Relaxed structures: amorphous Ti70Bi30 oxide

A learned potential made each cell by melting and quenching, and DFT then relaxed it at 0 K.

A cell of the glass, with its volume free (Bi10O63Ti24), relaxed in r2SCAN+rVV10:
97
Lattice="10.8329 0 0 0 10.8329 0 0 0 10.8329" pbc="T T T"
O 7.7 1.05 0.127
Ti 7.646 7.571 0.234
Ti 0.292 10.402 0.283
O 7.151 5.738 0.422
O 6.036 3.404 0.533
O 4.396 5.697 0.722
Ti 4.475 7.709 0.664
O 10.41 1.39 0.802
O 0.001 4.724 0.77
O 9.347 6.782 0.881
O 3.695 9.576 0.877
Ti 6.115 1.519 0.959
O 10.587 9.066 1.34
O 1.75 0.343 1.412
Bi 8.781 4.682 1.643
O 4.245 2.028 1.72
Ti 4.489 3.954 1.654
O 1.43 6.588 1.714
O 7.849 8.615 1.711
O 5.62 10.807 1.901
O 2.615 4.116 2.043
Ti 3.636 0.317 2.317
O 4.912 7.789 2.403
Ti 1.109 4.886 2.518
Ti 0.434 1.465 2.642
O 6.959 2.042 2.704
Ti 9.46 7.785 2.698
Bi 1.928 8.437 2.741
O 0.117 3.218 2.797
Bi 7.52 10.453 2.974
O 5.4 4.14 3.171
O 9.303 6.08 3.241
O 2.201 1.38 3.48
O 10.101 0.601 3.709
O 3.754 9.994 3.677
O 0.144 8.149 3.822
O 8.512 8.621 4.113
Ti 6.117 2.715 4.198
Ti 4.688 8.171 4.211
O 1.069 5.365 4.296
O 3.022 7.476 4.341
O 4.772 1.51 4.487
O 6.198 9.777 4.565
O 6.067 7.216 5
Ti 2.714 1.972 5.133
O 3.332 3.727 5.137
O 7.526 1.917 5.334
Ti 7.39 8.353 5.589
O 1.139 2.579 5.719
Ti 4.808 10.761 5.674
Ti 1.607 4.49 5.762
Bi 9.585 0.694 5.87
Bi 0.203 7.574 5.921
O 5.898 3.725 5.994
O 4.402 9.038 6.041
O 3.008 0.417 6.133
O 0.017 9.744 6.175
O 8.829 7.259 6.408
O 8.095 10.061 6.468
O 2.876 5.59 6.623
Ti 4.281 4.304 6.803
Ti 7.134 2.623 7.046
O 0.253 4.782 6.971
O 5.721 0.696 7.075
O 8.523 3.763 7.156
O 1.87 8.326 7.393
O 3.568 2.829 7.518
O 6.697 8.179 7.461
Bi 3.921 7.709 7.686
Bi 1.528 10.413 7.654
Ti 8.106 7.031 8.127
O 8.21 1.392 8.213
Ti 9.914 4.259 8.214
Bi 6.991 10.275 8.37
O 4.527 5.257 8.498
O 6.035 3.049 8.648
O 7.065 5.668 8.565
O 3.949 9.721 8.637
O 9.708 5.972 8.869
O 10.642 2.715 9.072
Ti 4.298 2.299 9.184
O 2.648 1.287 9.441
O 8.425 8.214 9.531
O 9.978 10.777 9.615
O 1.655 4.989 9.651
Ti 9.16 1.531 9.913
Ti 6.882 4.372 9.876
Ti 3.445 5.435 9.915
O 8.49 3.627 10.027
O 3.196 7.277 10.027
O 1.578 9.736 9.975
Ti 3.379 10.485 10.115
O 5.032 0.87 10.191
O 3.675 3.504 10.384
Bi 0.363 6.716 10.486
O 5.901 8.083 10.538
Bi 1.335 2.992 10.635

A cell of the glass, with its volume free (Bi10O63Ti24), relaxed in r2SCAN+rVV10:
97
Lattice="10.7471 0 0 0 10.7471 0 0 0 10.7471" pbc="T T T"
Ti 5.97 5.591 0.026
Ti 2.084 5.653 0.012
O 2.819 3.864 0.205
O 0.506 4.568 0.19
O 9.934 9.374 0.24
O 7.265 2.278 0.518
Ti 5.769 8.652 0.533
O 7.593 5.268 0.625
O 1.772 10.247 0.737
Ti 9.471 4.906 0.809
O 5.195 6.918 1.307
Ti 3.877 2.868 1.35
O 5.104 4.483 1.386
Ti 9.241 8.22 1.437
O 7.446 8.265 1.445
O 2.555 6.496 1.485
O 9.892 6.53 1.577
Bi 7.784 0.639 1.718
O 4.998 9.723 1.729
Ti 0.995 0.974 1.751
O 9.861 1.264 1.946
O 2.745 1.569 1.871
O 9.242 3.952 2.32
Ti 4.054 5.84 2.463
O 5.213 2.203 2.676
Bi 3.017 9.35 2.71
O 3.162 4.205 2.857
Bi 6.732 3.876 2.978
O 9.682 9.007 2.994
O 0.796 2.749 3.246
O 1.148 10.641 3.277
O 7.746 1.941 3.476
Ti 9.703 2.522 3.575
O 5.389 5.695 3.843
O 3.528 7.344 3.79
Bi 6.257 7.62 4.136
O 1.103 5.642 4.224
O 4.097 10.535 4.245
Ti 4.589 1.614 4.331
Ti 1.898 3.883 4.253
Ti 10.513 10.003 4.417
O 9.758 0.866 4.559
Bi 9.652 6.719 4.603
O 3.112 2.426 4.919
O 5.803 3.329 5.006
O 1.191 8.41 4.955
O 9.296 3.581 5.095
Ti 2.275 6.786 5.059
O 7.61 6.451 5.264
O 3.176 5.123 5.449
O 9.266 8.712 5.407
O 5.555 0.969 5.81
O 0.988 3.501 5.909
O 5.306 8.373 5.881
Ti 4.739 4.451 6.097
Bi 7.518 2.012 6.214
Ti 4.741 10.043 6.194
O 0.248 10.367 6.331
O 9.947 5.96 6.641
O 3.016 9.97 6.705
O 7.859 10.666 6.653
Ti 10.025 4.009 6.844
Bi 1.695 1.744 6.886
O 2.203 7.224 6.909
Ti 1.436 8.99 6.896
O 5.453 5.799 7.035
Ti 9.224 9.519 7.092
O 4.297 3.343 7.46
O 8.297 3.915 7.648
Bi 7.636 6.319 7.775
O 10.627 8.293 7.792
O 10.472 2.335 7.856
O 7.859 8.606 8.011
O 5.356 10.118 7.989
O 0.453 4.647 8.318
Bi 4.234 7.275 8.37
O 7.116 1.57 8.52
Ti 0.059 6.519 8.489
Ti 7.056 10.338 8.575
O 1.538 10.03 8.745
O 9.387 10.65 8.734
O 2.228 2.646 8.83
Ti 3.892 3.502 9.289
O 9.343 6.342 9.439
Ti 0.288 3.117 9.519
O 6.03 4.163 9.486
Ti 7.485 2.994 9.601
O 3.761 5.52 9.583
O 1.443 6.925 9.633
O 6.155 7.037 9.575
Ti 0.032 10.452 9.811
Bi 3.299 10.631 9.939
O 9.269 3.466 10.081
O 4.111 8.681 10.191
O 6.729 10.024 10.322
O 4.514 2.193 10.437
O 0.45 1.422 10.484

A cell of the glass, with its volume free (Bi10O63Ti24), relaxed in r2SCAN+rVV10:
97
Lattice="10.7059 0 0 0 10.7059 0 0 0 10.7059" pbc="T T T"
O 6.512 9.405 0.126
O 2.266 2.48 0.198
O 8.756 5.674 0.644
O 0.904 7.366 0.566
O 2.302 5.11 0.712
O 6.511 7.016 0.748
Ti 10.577 5.658 0.771
O 6.758 1.543 0.906
Bi 8.883 2.423 0.967
O 4.279 0.489 1.064
O 8.771 8.679 1.409
O 10.674 4.001 1.472
O 4.99 4.595 1.519
Ti 6.76 5.221 1.451
O 1.197 9.9 1.473
O 0.216 1.583 1.6
O 3.478 7.085 1.624
Ti 1.589 3.044 1.723
Bi 3.51 9.356 2.043
Bi 5.147 2.058 2.345
Ti 7.285 8.104 2.3
Ti 0.325 8.179 2.31
Ti 3.57 5.435 2.377
O 7.447 3.851 2.574
O 10.344 6.433 2.622
O 5.588 8.803 2.559
O 2.265 1.767 2.986
O 7.394 6.32 2.965
Ti 0.694 0.397 3.051
O 2.137 4.488 3.148
O 10.298 9.505 3.347
O 1.617 7.797 3.53
O 5.075 0.422 3.829
O 4.559 5.999 3.804
O 7.53 8.942 3.966
O 10.1 1.162 4.111
Ti 8.072 4.894 4.074
O 9.715 3.925 4.305
O 1.94 10.321 4.272
Bi 0.619 5.574 4.432
Ti 5.728 9.554 4.391
O 4.575 3.051 4.665
O 4.17 8.606 4.78
Bi 3.077 1.559 5.221
O 8.973 6.253 5.161
Ti 2.108 8.787 5.336
Bi 9.239 9.687 5.34
O 6.909 4.798 5.435
Ti 4.469 6.725 5.413
Ti 10.223 2.439 5.47
O 1.23 2.733 5.549
O 2.626 6.997 5.965
O 0.396 8.57 6.026
O 6.407 10.022 6.109
O 6.075 7.267 6.227
O 6.717 2.22 6.315
Ti 5.424 3.448 6.266
O 4.125 5.17 6.4
Ti 7.773 6.363 6.513
O 9.539 0.91 6.602
O 2.785 9.676 6.824
O 8.364 8.117 6.898
O 9.475 3.374 7.026
O 0.938 5.164 7.112
O 3.95 2.441 7.249
Ti 2.621 5.662 7.456
Ti 6.644 8.932 7.498
Bi 8.111 1.79 7.887
O 5.932 4.324 7.962
O 8.612 5.646 8.056
Bi 0.087 7.579 8.182
O 1.192 2.659 8.48
Ti 10.568 3.925 8.456
O 4.96 9.014 8.479
Ti 2.969 9.466 8.6
O 7.636 10.057 8.586
O 2.348 7.125 8.667
O 3.187 4.456 8.791
Ti 3.01 2.553 8.865
O 6.671 7.261 8.856
O 1.095 9.377 9.015
O 3.108 0.503 9.125
Ti 5.124 4.485 9.492
O 9.465 3.006 9.649
O 0.095 5.45 9.609
Ti 8.021 6.249 9.665
O 9.096 7.88 9.685
O 4.68 2.754 9.93
Bi 5.515 0.638 10.048
O 4.468 6.282 9.959
Ti 5.368 7.902 10.11
O 6.841 4.715 10.325
Bi 0.845 0.491 10.357
Ti 8.33 9.448 10.388
O 3.595 8.695 10.515
O 9.265 0.292 10.569
Ti 2.614 6.71 10.657

A cell of the glass, with its volume free (Bi12O66Ti24), relaxed in r2SCAN+rVV10:
102
Lattice="10.9165 0 0 0 10.9165 0 0 0 10.9165" pbc="T T T"
Bi 9.575 4.741 0.044
Bi 10.419 0.865 0.149
O 6.622 0.296 0.151
Ti 5.45 5.103 0.154
O 7.995 9.159 0.223
O 3.795 5.902 0.251
O 7.27 4.214 0.537
Bi 3.637 8.43 0.462
Ti 1.992 5.429 0.644
O 0.351 9.934 0.667
O 1.679 7.452 0.761
O 1.232 1.933 1.004
O 6.494 6.88 1.319
Ti 8.349 7.636 1.264
O 0.331 5.032 1.636
O 8.944 0.341 1.763
Ti 7.194 10.392 1.76
O 4.063 1.66 1.93
O 8.769 5.697 1.927
O 10.092 7.933 1.941
O 9.904 2.781 2.066
O 2.524 4.077 2.054
O 5.34 4.561 2.099
O 5.45 9.484 2.108
O 2.651 9.623 2.091
Ti 0.823 9.07 2.236
Ti 0.791 3.168 2.442
Ti 7.202 4.656 2.392
O 4.22 7.259 2.749
O 7.686 8.693 2.759
Ti 5.989 7.662 2.971
Ti 8.642 1.692 3.083
O 6.997 0.595 3.211
O 1.327 7.391 3.243
Bi 4.089 10.8 3.207
O 7.592 3.249 3.386
Bi 10.373 6.173 3.448
Bi 4.052 3.591 3.495
O 1.242 1.905 3.688
O 7.025 6.077 3.656
O 0.41 10.045 3.716
Ti 2.894 7.232 4.093
O 0.692 4.407 4.195
O 3.247 5.422 4.449
O 9.645 1.186 4.453
O 3.361 8.926 4.649
Ti 0.597 0.701 4.85
Bi 8.924 9.477 4.91
O 6.14 7.864 4.991
O 2.587 0.448 5.326
Ti 7.071 5.867 5.501
O 9.451 7.46 5.465
O 5.799 4.641 5.601
Ti 1.698 4.892 5.63
O 2.656 3.362 5.751
O 1.831 6.854 5.753
O 8.643 4.98 5.95
Ti 3.319 9.85 6.24
O 5.169 10.291 6.224
O 10.308 10.364 6.339
O 7.539 9.729 6.529
Bi 6.55 1.122 6.571
O 0.723 1.541 6.579
Ti 6.033 8.603 6.685
Ti 2.732 1.86 6.832
O 4.672 2.261 6.862
O 0.109 4.741 6.924
O 9.023 1.986 7.138
Ti 9.819 6.668 7.13
O 4.129 8.067 7.114
O 1.847 9.253 7.137
O 6.79 6.747 7.153
Ti 9.282 3.841 7.414
Ti 2.403 7.329 7.511
Ti 10.254 0.672 7.619
Bi 5.076 4.271 7.613
O 3.283 0.259 7.821
O 2.493 5.46 7.811
O 7.051 3.384 7.943
O 0.461 7.217 7.869
O 9.011 7.918 8.163
O 2.252 2.77 8.324
O 8.837 5.416 8.41
O 6.373 0.656 8.628
Ti 1.224 4.25 8.729
O 6.551 8.672 8.813
O 10.459 3.334 8.911
Ti 7.546 6.982 8.917
Ti 2.21 10.186 8.894
O 0.64 0.208 9.027
O 8.962 10.905 9.081
O 2.348 8.254 9.322
O 6.149 5.93 9.62
Ti 7.38 10.177 9.587
Bi 7.015 2.394 9.918
Bi 0.143 7.898 9.986
O 0.552 5.746 10.061
O 5.106 3.416 10.168
O 2.102 4.007 10.404
O 8.756 6.771 10.513
O 3.125 10.504 10.451
Bi 3.19 1.9 10.909

A cell of the glass, with its volume free (Bi10O65Ti25), relaxed in r2SCAN+rVV10:
100
Lattice="10.8504 0 0 0 10.8504 0 0 0 10.8504" pbc="T T T"
O 3.961 6.159 0.034
O 7.302 3.95 0.347
O 9.664 4.774 0.324
Ti 5.498 5.132 0.269
Ti 7.21 8.1 0.318
O 1.687 4.635 0.513
O 4.182 10.339 0.703
Bi 9.18 10.694 1.028
O 3.187 2.229 1.116
O 5.483 8.043 1.092
Bi 10.517 6.927 1.315
O 7.322 9.751 1.375
Ti 2.896 5.572 1.462
O 6.047 1.866 1.589
Ti 8.655 4.117 1.691
O 8.177 7.002 1.713
O 1.885 7.079 1.825
Bi 1.003 2.694 1.853
O 4.681 4.454 1.871
O 9.254 2.509 2.048
Ti 4.592 2.53 2.267
O 1.483 0.654 2.397
O 10.539 8.882 2.355
Bi 5.415 9.75 2.474
O 10.41 5.085 2.847
O 2.2 4.254 3.112
O 7.702 4.8 3.19
O 3.722 6.278 3.216
O 2.935 9.281 3.202
O 4.062 0.959 3.302
Ti 7.637 6.681 3.465
O 6.102 7.672 3.613
O 8.786 10.611 3.626
Ti 2.534 7.57 3.737
Ti 2.355 0.082 3.791
Ti 10.039 9.445 4.021
O 4.745 3.124 4.174
O 9.014 7.7 4.196
Ti 3.811 4.7 4.286
Ti 0.642 4.904 4.323
O 1.061 6.682 4.439
O 0.304 2.696 4.476
Bi 8.728 2.934 4.573
O 6.665 0.999 4.688
O 0.633 10.531 4.701
Ti 4.933 1.348 5.063
O 3.587 7.787 5.291
O 2.412 1.321 5.408
O 5.02 5.606 5.412
Ti 5.377 7.526 5.432
O 7.308 6.407 5.479
O 4.294 10.512 5.491
O 2.502 4.638 5.585
O 10.035 4.626 5.614
Ti 7.889 10.716 5.591
O 6.8 9.041 5.738
Ti 0.621 1.383 5.759
O 9.257 1.238 5.933
O 9.348 9.487 5.89
O 7.292 3.483 6.112
Ti 8.466 7.798 6.1
Ti 6.568 4.962 6.682
O 9.966 7.064 6.79
O 4.669 1.785 6.861
Ti 3.448 0.109 7.128
O 7.237 0.056 7.35
O 5.525 7.554 7.287
O 1.713 10.341 7.342
Ti 9.976 5.291 7.352
Bi 3.158 5.604 7.395
O 0.525 1.908 7.567
O 5.055 4.425 7.61
O 0.86 5.346 7.825
Ti 6.341 9.192 7.812
O 7.848 5.528 7.87
O 8.105 8.417 7.931
O 4.514 9.881 8.134
Bi 8.622 1.645 8.245
Ti 4.525 2.715 8.52
O 2.911 3.799 8.535
O 9.455 3.883 8.613
O 2.998 1.312 8.654
Ti 1.061 0.445 8.826
O 6.689 2.669 8.754
Bi 10.062 8.508 8.753
O 10.176 10.795 9.1
Bi 0.92 3.697 9.429
O 9.671 6.432 9.409
Ti 8.399 5.204 9.715
O 6.282 8.927 9.676
O 4.919 1.38 9.961
O 2.147 10.189 10.029
O 5.002 3.804 10.152
Bi 4.1 8.671 10.193
O 7.999 1.129 10.449
O 1.23 1.652 10.433
O 6.89 6.299 10.353
Ti 6.533 2.209 10.544
Ti 3.16 0.846 10.617
O 9.039 8.756 10.677
